Relaxed structures: BaPbHf2O6

In BaPbHf2O6, every Ba atom was replaced by Ca or Sr. Each began in the structure of BaPbHf2O6, and the atoms and the lattice relaxed within its symmetry.

BaPbHf2O6 (Imm2), relaxed in BEEF-vdW (VASP):
{"group": "Imm2", "cell": {"a": 5.919, "b": 8.358, "c": 5.959}, "sites": [["Ba", "2a", 0, 0, 0.0002], ["Hf", "4d", 0, 0.2476, 0.4961], ["O", "2a", 0, 0, 0.4662], ["O", "2b", 0, 0.5, 0.4826], ["O", "8e", 0.2442, 0.2627, 0.2297], ["Pb", "2b", 0, 0.5, 0.0483]]}

BaPbHf2O6 (Imm2), relaxed in r2SCAN+rVV10 (our DFT code):
{"group": "Imm2", "cell": {"a": 5.861, "b": 8.274, "c": 5.908}, "sites": [["Ba", "2a", 0, 0, 0.0004], ["Hf", "4d", 0, 0.2471, 0.4968], ["O", "2a", 0, 0, 0.4613], ["O", "2b", 0, 0.5, 0.4808], ["O", "8e", 0.2425, 0.2658, 0.2289], ["Pb", "2b", 0, 0.5, 0.0563]]}

CaPbHf2O6 (Imm2), relaxed in BEEF-vdW (VASP):
{"group": "Imm2", "cell": {"a": 5.832, "b": 8.13, "c": 5.79}, "sites": [["Ca", "2a", 0, 0, 0.9689], ["Hf", "4d", 0, 0.2492, 0.4895], ["O", "2a", 0, 0, 0.3843], ["O", "2b", 0, 0.5, 0.565], ["O", "8e", 0.2394, 0.2003, 0.7525], ["Pb", "2b", 0, 0.5, 0.0009]]}

CaPbHf2O6 (Imm2), relaxed in r2SCAN+rVV10 (our DFT code):
{"group": "Imm2", "cell": {"a": 5.763, "b": 8.029, "c": 5.738}, "sites": [["Ca", "2a", 0, 0, 0.9684], ["Hf", "4d", 0, 0.2489, 0.4898], ["O", "2a", 0, 0, 0.3794], ["O", "2b", 0, 0.5, 0.5691], ["O", "8e", 0.2399, 0.1968, 0.7517], ["Pb", "2b", 0, 0.5, 0.0049]]}

SrPbHf2O6 (Imm2), relaxed in BEEF-vdW (VASP):
{"group": "Imm2", "cell": {"a": 5.857, "b": 8.222, "c": 5.874}, "sites": [["Hf", "4d", 0, 0.2494, 0.4913], ["O", "2a", 0, 0, 0.4172], ["O", "2b", 0, 0.5, 0.5543], ["O", "8e", 0.249, 0.2118, 0.7413], ["Pb", "2b", 0, 0.5, 0.005], ["Sr", "2a", 0, 0, 0.9838]]}

SrPbHf2O6 (Imm2), relaxed in r2SCAN+rVV10 (our DFT code):
{"group": "Imm2", "cell": {"a": 5.787, "b": 8.118, "c": 5.825}, "sites": [["Hf", "4d", 0, 0.2491, 0.4918], ["O", "2a", 0, 0, 0.4114], ["O", "2b", 0, 0.5, 0.5584], ["O", "8e", 0.2498, 0.2922, 0.24], ["Pb", "2b", 0, 0.5, 0.0107], ["Sr", "2a", 0, 0, 0.984]]}

SrPbHf2O6 (Imm2), held on the lattice of BaPbHf2O6, relaxed in HSE06 (our DFT code):
{"group": "Imm2", "cell": {"a": 5.876, "b": 8.3, "c": 5.935}, "sites": [["Hf", "4d", 0, 0.247, 0.4944], ["O", "2a", 0, 0, 0.4192], ["O", "2b", 0, 0.5, 0.515], ["O", "8e", 0.2488, 0.2851, 0.2351], ["Pb", "2b", 0, 0.5, 0.0519], ["Sr", "2a", 0, 0, 0.9928]]}

SrPbHf2O6 (Imm2), held on the lattice of BaPbHf2O6, relaxed in PBEsol (our DFT code):
{"group": "Imm2", "cell": {"a": 5.853, "b": 8.256, "c": 5.91}, "sites": [["Hf", "4d", 0, 0.2487, 0.4927], ["O", "2a", 0, 0, 0.4137], ["O", "2b", 0, 0.5, 0.5461], ["O", "8e", 0.2494, 0.2906, 0.2382], ["Pb", "2b", 0, 0.5, 0.025], ["Sr", "2a", 0, 0, 0.9852]]}

SrPbHf2O6 (Imm2), held on the lattice of BaPbHf2O6, relaxed in r2SCAN (our DFT code):
{"group": "Imm2", "cell": {"a": 5.878, "b": 8.301, "c": 5.931}, "sites": [["Hf", "4d", 0, 0.2482, 0.4938], ["O", "2a", 0, 0, 0.4186], ["O", "2b", 0, 0.5, 0.5329], ["O", "8e", 0.2485, 0.2875, 0.2361], ["Pb", "2b", 0, 0.5, 0.0355], ["Sr", "2a", 0, 0, 0.9895]]}

SrPbHf2O6 (Imm2), held on the lattice of BaPbHf2O6, relaxed in BEEF-vdW (VASP):
{"group": "Imm2", "cell": {"a": 5.919, "b": 8.358, "c": 5.959}, "sites": [["Hf", "4d", 0, 0.2492, 0.4925], ["O", "2a", 0, 0, 0.4223], ["O", "2b", 0, 0.5, 0.5439], ["O", "8e", 0.2498, 0.2857, 0.2386], ["Pb", "2b", 0, 0.5, 0.0157], ["Sr", "2a", 0, 0, 0.9868]]}

SrPbHf2O6 (Imm2), held on the lattice of BaPbHf2O6, relaxed in r2SCAN+rVV10 (our DFT code):
{"group": "Imm2", "cell": {"a": 5.861, "b": 8.274, "c": 5.908}, "sites": [["Hf", "4d", 0, 0.2488, 0.493], ["O", "2a", 0, 0, 0.4173], ["O", "2b", 0, 0.5, 0.5432], ["O", "8e", 0.2487, 0.2891, 0.2374], ["Pb", "2b", 0, 0.5, 0.0253], ["Sr", "2a", 0, 0, 0.987]]}
